Relaxed crystal structures

KBaGdMo3O12 (C2), relaxed in r2SCAN+U:
{"group": "C2", "cell": {"a": 17.498, "b": 12.157, "c": 5.333, "beta": 106.02}, "sites": [["K", "4c", 0.1644, -0.0018, 0.1677], ["Ba", "4c", 0.167, 0.2489, 0.6755], ["Gd", "2a", 0, 0.7499, 0], ["Gd", "2b", 0, 0.5098, 0.5], ["Mo", "2a", 0, 0.2772, 0], ["Mo", "2b", 0, 0.9801, 0.5], ["Mo", "4c", 0.1566, 0.7366, 0.6486], ["Mo", "4c", 0.1558, 0.5155, 0.1502], ["O", "4c", 0.0409, 0.3559, 0.7825], ["O", "4c", 0.0403, 0.8977, 0.2887], ["O", "4c", 0.0761, 0.6643, 0.4048], ["O", "4c", 0.0759, 0.5872, 0.9067], ["O", "4c", 0.0767, 0.065, 0.68], ["O", "4c", 0.0779, 0.1946, 0.1786], ["O", "4c", 0.1097, 0.4365, 0.3515], ["O", "4c", 0.1103, 0.8137, 0.8487], ["O", "4c", 0.2051, 0.4258, 0.995], ["O", "4c", 0.2076, 0.8245, 0.4936], ["O", "4c", 0.2269, 0.5965, 0.3676], ["O", "4c", 0.2285, 0.6574, 0.8695]]}

Cs4FeMo3O12 (Cc), relaxed in r2SCAN+U:
{"group": "Cc", "cell": {"a": 6.308, "b": 10.803, "c": 24.525, "beta": 89.94}, "sites": [["Cs", "4a", 0, 0.1663, 0], ["Cs", "4a", -0.0004, 0.1675, 0.194], ["Cs", "4a", -0.0002, 0.1666, 0.5596], ["Cs", "4a", 0.5001, 0.3326, 0.8735], ["Fe", "4a", -0.0024, 0.4945, 0.2808], ["Mo", "4a", -0.0004, 0.4994, 0.1239], ["Mo", "4a", 0.5003, -0.0002, 0.4382], ["Mo", "4a", 0.5021, 0.333, 0.302], ["O", "4a", -0.0013, 0.496, 0.1969], ["O", "4a", 0.083, 0.3156, 0.7786], ["O", "4a", 0.1832, 0.0496, 0.7794], ["O", "4a", 0.2281, 0.4239, 0.9624], ["O", "4a", 0.2288, 0.4232, 0.601], ["O", "4a", 0.2402, 0.3676, 0.2787], ["O", "4a", 0.2712, 0.0772, 0.1009], ["O", "4a", 0.2732, 0.0772, 0.4623], ["O", "4a", 0.4991, 0.1526, 0.9636], ["O", "4a", 0.4996, 0.1538, 0.5994], ["O", "4a", 0.5009, -0.0032, 0.3649], ["O", "4a", 0.5007, 0.3317, 0.3725]]}

KBaGdMo3O12 (Cc), relaxed in r2SCAN+U:
{"group": "Cc", "cell": {"a": 17.524, "b": 12.151, "c": 5.335, "beta": 105.95}, "sites": [["K", "4a", 0.1642, 0.8804, 0.4192], ["Ba", "4a", 0.833, 0.8688, 0.0769], ["Gd", "4a", 0.0018, 0.62, 0.2529], ["Mo", "4a", -0.0014, 0.148, 0.2492], ["Mo", "4a", 0.1571, 0.6123, 0.8994], ["Mo", "4a", 0.8453, 0.6078, 0.6019], ["O", "4a", 0.04, 0.2288, 0.039], ["O", "4a", 0.9589, 0.229, 0.4676], ["O", "4a", 0.0796, 0.5374, 0.6564], ["O", "4a", 0.9283, 0.5403, 0.8453], ["O", "4a", 0.072, 0.9379, 0.9284], ["O", "4a", 0.9176, 0.9332, 0.5698], ["O", "4a", 0.1103, 0.3107, 0.5967], ["O", "4a", 0.89, 0.3136, 0.8941], ["O", "4a", 0.2056, 0.3002, 0.2362], ["O", "4a", 0.7934, 0.3006, 0.2453], ["O", "4a", 0.2318, 0.4651, 0.6191], ["O", "4a", 0.7782, 0.477, 0.8878]]}
